Relaxed point defects in Ni2Si (Pnma)

Each is one defect in a periodic cell, named by the atoms that it adds and removes. Nearby atoms may have rearranged, and its site needn't be the most stable one. Unless it was free, the lattice is the bulk crystal's, which may come from another functional.

One interstitial H atom (HNi48Si24), relaxed in r2SCAN with the lattice free:
73
Lattice="-4.9182 0 7.0219 0.0139 0 14.0535 0 11.1185 0" pbc="T T T"
Ni -0.824 2.799 3.098
Ni -0.825 6.502 3.094
Ni -0.825 10.215 3.094
Si -1.42 0.945 4.318
Si -1.42 4.654 4.318
Si -1.408 8.359 4.307
Ni -2.649 2.799 4.963
Ni -2.659 6.518 4.951
Ni -2.659 10.199 4.951
Ni -0.188 2.799 5.581
Ni -0.188 6.511 5.575
Ni -0.188 10.206 5.575
Si -3.926 8.359 6.076
Si -3.866 0.95 6.22
Si -3.866 4.649 6.22
Ni -1.597 0.944 6.608
Ni -1.597 4.655 6.608
Ni -1.615 8.359 6.603
Ni -3.28 2.799 7.443
Ni -3.293 6.523 7.442
Ni -3.293 10.195 7.442
Si -1.01 2.799 7.83
Si -0.987 6.493 7.824
H -3.157 8.359 7.811
Si -0.987 10.225 7.824
Ni -4.686 0.943 8.471
Ni -4.686 4.656 8.471
Ni -4.71 8.359 8.5
Ni -2.228 0.944 9.09
Ni -2.228 4.655 9.09
Ni -2.212 8.359 9.136
Si -3.467 2.799 9.731
Si -3.465 6.483 9.767
Si -3.465 10.235 9.767
Ni -0.814 2.799 10.12
Ni -0.818 6.503 10.118
Ni -0.818 10.214 10.118
Ni -4.064 0.96 10.965
Ni -4.064 4.639 10.965
Ni -4.054 8.359 10.962
Si -1.402 0.949 11.342
Si -1.402 4.65 11.342
Si -1.387 8.359 11.371
Ni -2.642 2.799 11.985
Ni -2.641 6.503 11.991
Ni -2.641 10.214 11.991
Ni -0.18 2.799 12.605
Ni -0.187 6.482 12.606
Ni -0.187 10.235 12.606
Si -3.868 0.948 13.249
Si -3.868 4.651 13.249
Si -3.842 8.359 13.238
Ni -1.595 0.956 13.634
Ni -1.595 4.643 13.634
Ni -1.562 8.359 13.647
Ni -3.271 2.799 14.47
Ni -3.272 6.502 14.463
Ni -3.272 10.215 14.463
Si -0.993 2.799 14.86
Si -1.002 6.495 14.859
Si -1.002 10.223 14.859
Ni -4.68 0.955 15.501
Ni -4.68 4.644 15.501
Ni -4.692 8.359 15.459
Ni -2.216 0.953 16.116
Ni -2.216 4.646 16.116
Ni -2.226 8.359 16.107
Si -3.459 6.491 16.743
Si -3.459 10.226 16.743
Si -3.458 2.799 16.762
Ni -4.055 8.359 17.901
Ni -4.045 0.948 17.984
Ni -4.045 4.651 17.984

One interstitial O atom (Ni48OSi24), relaxed in r2SCAN with the lattice free:
73
Lattice="4.9326 -0.0221 7.0214 0.0618 0.0053 -14.0856 -0.0447 11.1117 -0.0041" pbc="T T T"
Ni 0.253 4.626 -12.655
Ni 0.224 8.313 -12.666
Ni 0.258 0.959 -12.638
Si 1.329 6.472 -11.47
Si 1.507 2.795 -11.378
Si 1.414 10.176 -11.377
Ni 0.906 0.932 -10.159
Ni 0.896 4.653 -10.154
Ni 0.579 8.4 -10.093
Ni 2.303 2.788 -9.124
Ni 2.254 10.148 -9.138
Ni 2.276 6.311 -8.836
Si 1.094 0.941 -7.87
Si 1.066 4.621 -7.821
Si 1.019 8.345 -7.838
Ni 3.353 0.918 -7.486
Ni 3.387 4.577 -7.464
Ni 3.291 8.329 -7.488
Ni 1.667 2.768 -6.624
Ni 1.635 10.214 -6.639
Ni 1.576 6.488 -6.542
Si 3.871 6.459 -6.273
Si 3.918 10.187 -6.267
Si 3.935 2.749 -6.244
Ni 0.22 0.937 -5.616
Ni 0.22 4.589 -5.6
Ni 0.207 8.38 -5.605
Ni 2.703 0.947 -4.97
Ni 2.71 4.584 -4.985
Ni 2.675 8.382 -5.042
Si 1.385 10.209 -4.358
Si 1.414 2.764 -4.344
Si 1.602 6.472 -4.279
Ni 4.166 2.775 -3.955
Ni 4.061 6.468 -3.957
Ni 4.057 10.22 -3.978
Ni 0.81 0.93 -3.116
Ni 0.875 4.597 -3.096
Ni 0.87 8.349 -3.118
Si 3.33 8.345 -2.796
Si 3.562 0.941 -2.727
Si 3.546 4.608 -2.717
Ni 2.273 2.758 -2.101
Ni 2.222 10.233 -2.089
Ni 2.256 6.435 -2.032
Ni 4.757 2.768 -1.455
Ni 4.725 6.437 -1.47
Ni 4.712 10.228 -1.474
Si 1.041 0.956 -0.826
Si 1.014 4.63 -0.808
Si 1.06 8.358 -0.802
Ni 3.356 8.329 -0.533
Ni 3.309 0.938 -0.446
Ni 3.296 4.603 -0.436
Ni 1.624 2.787 0.415
Ni 1.641 6.488 0.413
Ni 1.545 10.24 0.389
Si 3.866 10.196 0.746
Si 3.883 2.765 0.8
Si 3.912 6.472 0.763
Ni 2.656 8.506 1.761
Ni 2.673 0.918 2.054
Ni 2.677 4.669 2.063
Ni 4.352 6.417 3.018
Ni 4.07 2.773 3.088
Ni 4.036 10.164 3.079
O 2.435 7.406 3.505
Si 3.47 0.911 4.307
Si 3.517 4.641 4.302
Si 3.603 8.345 4.395
Ni 4.718 2.746 5.568
Ni 4.708 6.504 5.591
Ni 4.678 10.191 5.581

One interstitial Cl atom (ClNi48Si24), relaxed in r2SCAN with the lattice free:
73
Lattice="-5.0015 0.0078 7.0638 0.0466 0.0363 14.1602 0.0229 11.1469 0.0283" pbc="T T T"
Ni -0.717 2.819 3.125
Ni -0.816 6.411 3.149
Ni -0.699 10.255 3.209
Si -1.359 0.984 4.388
Si -1.299 4.592 4.389
Si -1.256 8.321 4.352
Ni -2.697 6.348 4.832
Ni -2.69 2.842 4.927
Ni -2.648 10.183 4.866
Ni -0.186 6.45 5.632
Ni -0.156 10.309 5.607
Ni -0.167 2.83 5.67
Si -3.427 8.181 5.893
Si -3.873 0.953 6.226
Si -3.944 4.66 6.24
Ni -1.59 1.006 6.646
Ni -1.665 4.652 6.658
Ni -1.424 8.385 6.715
Cl -4.978 9.304 7.085
Ni -3.355 2.806 7.466
Ni -3.318 6.523 7.474
Ni -3.011 10.288 7.498
Si -1.074 2.834 7.905
Si -1.046 6.491 7.926
Si -0.831 10.284 7.877
Ni -4.781 0.93 8.506
Ni -4.763 4.669 8.512
Ni -4.801 8.163 8.918
Ni -2.273 0.994 9.116
Ni -2.265 4.682 9.145
Ni -2.253 8.347 9.156
Si -3.49 2.816 9.767
Si -3.489 6.507 9.84
Si -3.458 10.249 9.815
Ni -0.952 10.242 10.128
Ni -0.89 2.841 10.201
Ni -0.854 6.509 10.223
Ni -4.077 0.981 11.015
Ni -4.04 4.649 11.036
Ni -3.956 8.395 11.138
Si -1.441 0.982 11.398
Si -1.44 4.674 11.47
Si -1.45 8.387 11.451
Ni -2.666 2.808 12.092
Ni -2.658 6.496 12.121
Ni -2.655 10.29 12.11
Ni -0.106 10.473 12.348
Ni -0.168 2.821 12.726
Ni -0.149 6.56 12.732
Si -3.885 0.998 13.312
Si -3.856 4.656 13.332
Si -4.077 8.353 13.389
Ni -1.612 0.967 13.764
Ni -1.576 4.684 13.771
Ni -1.896 8.349 13.768
Ni -3.266 2.837 14.58
Ni -3.341 6.484 14.592
Ni -3.484 10.252 14.551
Si -0.986 2.83 14.998
Si -1.058 6.537 15.012
Si -1.481 10.456 15.374
Ni -4.744 1.04 15.606
Ni -4.764 4.66 15.568
Ni -4.751 8.328 15.659
Ni -2.241 4.648 16.31
Ni -2.234 1.142 16.406
Ni -2.259 8.454 16.4
Si -3.632 2.898 16.848
Si -3.571 6.506 16.85
Si -3.651 10.315 16.914
Ni -4.115 1.079 18.089
Ni -4.214 4.671 18.113
Ni -4.208 8.382 18.057

One interstitial F atom (FNi48Si24), relaxed in r2SCAN with the lattice free:
73
Lattice="-4.992 -0.003 7.0173 0.0577 0.0052 14.0742 0.0142 11.086 0.0042" pbc="T T T"
Ni -0.795 2.763 3.079
Ni -0.825 6.392 3.106
Ni -0.788 10.168 3.099
Si -1.416 0.938 4.326
Si -1.351 4.571 4.332
Si -1.321 8.276 4.302
Ni -2.687 6.372 4.841
Ni -2.699 2.792 4.919
Ni -2.687 10.118 4.878
Ni -0.183 10.203 5.521
Ni -0.177 2.834 5.609
Ni -0.179 6.395 5.602
Si -3.566 8.183 5.955
Si -3.841 0.871 6.201
Si -3.969 4.613 6.21
Ni -1.55 0.988 6.601
Ni -1.692 4.615 6.604
Ni -1.484 8.303 6.638
F -4.629 9.086 6.958
Ni -3.358 2.749 7.426
Ni -3.33 6.46 7.431
Ni -2.933 10.254 7.517
Si -0.795 10.194 7.806
Si -1.077 2.809 7.857
Si -1.065 6.436 7.87
Ni -4.786 0.819 8.393
Ni -4.771 4.616 8.468
Ni -4.802 8.17 8.803
Ni -2.255 0.986 9.114
Ni -2.266 4.621 9.102
Ni -2.241 8.293 9.114
Si -3.543 2.776 9.707
Si -3.505 10.163 9.734
Si -3.512 6.462 9.759
Ni -0.826 2.8 10.137
Ni -0.858 10.174 10.066
Ni -0.836 6.457 10.151
Ni -4.134 0.945 10.931
Ni -4.073 4.608 10.967
Ni -4.018 8.312 11.053
Si -1.397 0.943 11.338
Si -1.422 4.622 11.384
Si -1.41 8.341 11.387
Ni -2.666 2.76 11.982
Ni -2.651 6.455 12.023
Ni -2.695 10.217 11.98
Ni -0.234 10.363 12.417
Ni -0.156 2.73 12.643
Ni -0.151 6.522 12.639
Si -3.937 0.977 13.218
Si -3.816 4.612 13.245
Si -4.044 8.283 13.298
Ni -1.846 8.367 13.648
Ni -1.668 0.92 13.661
Ni -1.542 4.626 13.673
Ni -3.466 10.195 14.435
Ni -3.252 2.789 14.484
Ni -3.282 6.437 14.498
Si -0.973 2.751 14.881
Si -0.995 6.518 14.862
Si -1.343 10.233 15.052
Ni -4.734 1.015 15.52
Ni -4.746 4.611 15.461
Ni -4.736 8.247 15.54
Ni -2.245 0.986 16.209
Ni -2.234 4.602 16.175
Ni -2.24 8.311 16.202
Si -3.554 2.813 16.764
Si -3.555 6.439 16.754
Si -3.55 10.188 16.762
Ni -4.083 0.964 17.994
Ni -4.166 4.613 18.006
Ni -4.16 8.322 17.955

One interstitial He atom (HeNi48Si24), relaxed in r2SCAN with the lattice free:
73
Lattice="4.9944 0 7.0372 0.0036 0 -14.077 0 11.0891 0" pbc="T T T"
Ni 0.21 0.94 -12.654
Ni 0.21 8.294 -12.654
Ni 0.23 4.617 -12.595
Si 1.128 10.162 -11.614
Si 1.471 2.727 -11.331
Si 1.472 6.507 -11.331
Ni 0.771 0.905 -10.102
Ni 0.915 4.617 -10.118
Ni 0.771 8.329 -10.102
Ni 2.457 10.162 -9.999
Ni 2.3 2.702 -9.095
Ni 2.3 6.532 -9.094
He 2.332 10.162 -8.399
Si 1.001 0.971 -7.775
Si 1.094 4.617 -7.846
Si 1.001 8.263 -7.775
Ni 3.363 0.985 -7.433
Ni 3.357 4.617 -7.438
Ni 3.363 8.25 -7.433
Ni 1.678 2.812 -6.591
Ni 1.678 6.422 -6.591
Ni 1.494 10.162 -6.468
Si 3.951 2.804 -6.195
Si 3.951 6.43 -6.195
Si 3.879 10.162 -6.247
Ni 0.205 4.617 -5.583
Ni 0.211 1.023 -5.547
Ni 0.211 8.211 -5.547
Ni 2.725 0.993 -4.98
Ni 2.725 8.241 -4.98
Ni 2.727 4.617 -4.903
Si 1.427 2.806 -4.311
Si 1.426 6.428 -4.311
Si 1.7 10.162 -4.221
Ni 4.183 2.783 -3.914
Ni 4.183 6.451 -3.914
Ni 4.02 10.162 -3.892
Ni 0.97 0.954 -3.083
Ni 0.801 4.617 -3.065
Ni 0.97 8.28 -3.082
Si 3.531 0.952 -2.668
Si 3.624 4.617 -2.677
Si 3.531 8.282 -2.668
Ni 2.296 2.819 -2.054
Ni 2.296 6.416 -2.054
Ni 2.324 10.162 -1.996
Ni 4.783 2.806 -1.406
Ni 4.783 6.428 -1.406
Ni 4.776 10.162 -1.393
Si 1.052 0.937 -0.799
Si 1.059 4.617 -0.776
Si 1.052 8.297 -0.799
Ni 3.342 0.946 -0.379
Ni 3.325 4.617 -0.396
Ni 3.342 8.288 -0.379
Ni 1.64 2.769 0.449
Ni 1.64 6.465 0.449
Ni 1.68 10.162 0.356
Si 3.955 10.162 0.809
Si 3.895 2.78 0.852
Si 3.895 6.454 0.852
Ni 2.7 4.617 2.094
Ni 2.714 0.838 2.153
Ni 2.714 8.396 2.153
Ni 4.519 10.162 2.974
Ni 4.142 2.784 3.125
Ni 4.142 6.45 3.125
Si 3.707 0.916 4.33
Si 3.707 8.319 4.33
Si 3.5 4.617 4.352
Ni 4.794 2.791 5.616
Ni 4.794 6.443 5.616
Ni 4.813 10.162 5.566

One interstitial Co atom (CoNi48Si24, net moment 0.7 μB), relaxed in r2SCAN with the lattice free:
73
Lattice="-4.9636 0 7.0468 0.065 0 14.1391 0 11.1059 0" pbc="T T T"
Ni -0.919 2.773 3.046
Ni -0.919 6.479 3.046
Ni -0.901 10.179 3.173
Si -1.52 0.946 4.301
Si -1.42 4.626 4.283
Si -1.52 8.306 4.301
Ni -2.691 2.852 4.949
Ni -2.691 6.399 4.949
Ni -2.743 10.179 5.067
Ni -0.177 10.179 5.464
Ni -0.191 2.825 5.569
Ni -0.191 6.427 5.569
Si -3.841 0.933 6.22
Si -3.983 4.626 6.18
Si -3.841 8.319 6.22
Ni -1.551 0.972 6.588
Ni -1.685 4.626 6.588
Ni -1.551 8.279 6.588
Ni -3.378 2.801 7.417
Ni -3.378 6.451 7.417
Si -0.708 10.179 7.621
Ni -2.872 10.179 7.693
Si -1.082 2.819 7.831
Si -1.082 6.433 7.831
Ni -4.787 0.866 8.458
Ni -4.796 4.626 8.464
Ni -4.787 8.385 8.458
Ni -2.315 1.146 9.053
Ni -2.285 4.626 9.117
Ni -2.315 8.105 9.053
Si -3.643 2.808 9.711
Si -3.643 6.444 9.711
Co -1.3 10.179 9.709
Si -3.599 10.179 9.783
Ni -0.782 2.827 10.121
Ni -0.782 6.425 10.121
Ni -4.192 0.959 10.955
Ni -4.121 4.626 10.977
Ni -4.192 8.292 10.955
Si -1.398 0.925 11.234
Si -1.398 8.327 11.234
Si -1.417 4.626 11.378
Ni -0.143 10.179 11.64
Ni -2.658 2.743 11.951
Ni -2.658 6.509 11.951
Ni -2.689 10.179 11.954
Ni -0.166 2.741 12.623
Ni -0.166 6.511 12.623
Si -3.895 0.95 13.224
Si -3.815 4.626 13.24
Si -3.895 8.302 13.224
Ni -1.622 0.87 13.615
Ni -1.622 8.381 13.615
Ni -1.55 4.626 13.663
Ni -3.418 10.179 14.434
Ni -3.262 2.776 14.468
Ni -3.262 6.475 14.468
Si -0.988 2.722 14.869
Si -0.988 6.53 14.869
Si -1.361 10.179 15.206
Ni -4.727 4.626 15.463
Ni -4.744 1.005 15.564
Ni -4.744 8.247 15.564
Ni -2.226 4.626 16.135
Ni -2.278 0.919 16.188
Ni -2.278 8.332 16.188
Si -3.487 2.832 16.758
Si -3.487 6.42 16.758
Si -3.743 10.179 16.802
Ni -3.951 1.05 18.041
Ni -4.101 4.626 18.025
Ni -3.951 8.202 18.041
Ni -4.833 10.179 20.819
